Relaxed surfaces of ScLiSi2Ba2 (P-4m2)

Miller indices refer to the conventional cell with roughly a = 4.7 Å, c = 7.7 Å. A slab's termination, or an adsorbate's site, needn't be the most stable one. Unless it was free, the lattice is the bulk crystal's, which may come from another functional.

A (001) slab (4 Ba, 2 Li, 2 Sc and 4 Si atoms), relaxed in r2SCAN:
12
Lattice="4.6961 0 0 0 4.6961 0 0 0 28.7065" pbc="T T F"
Ba 0 2.348 7.931
Si 2.348 0 9.065
Sc 0 0 10.531
Li 2.348 2.348 10.532
Si 0 2.348 12.001
Ba 2.348 0 13.14
Ba 0 2.348 15.566
Si 2.348 0 16.706
Sc 0 0 18.176
Li 2.348 2.348 18.175
Si 0 2.348 19.641
Ba 2.348 0 20.776
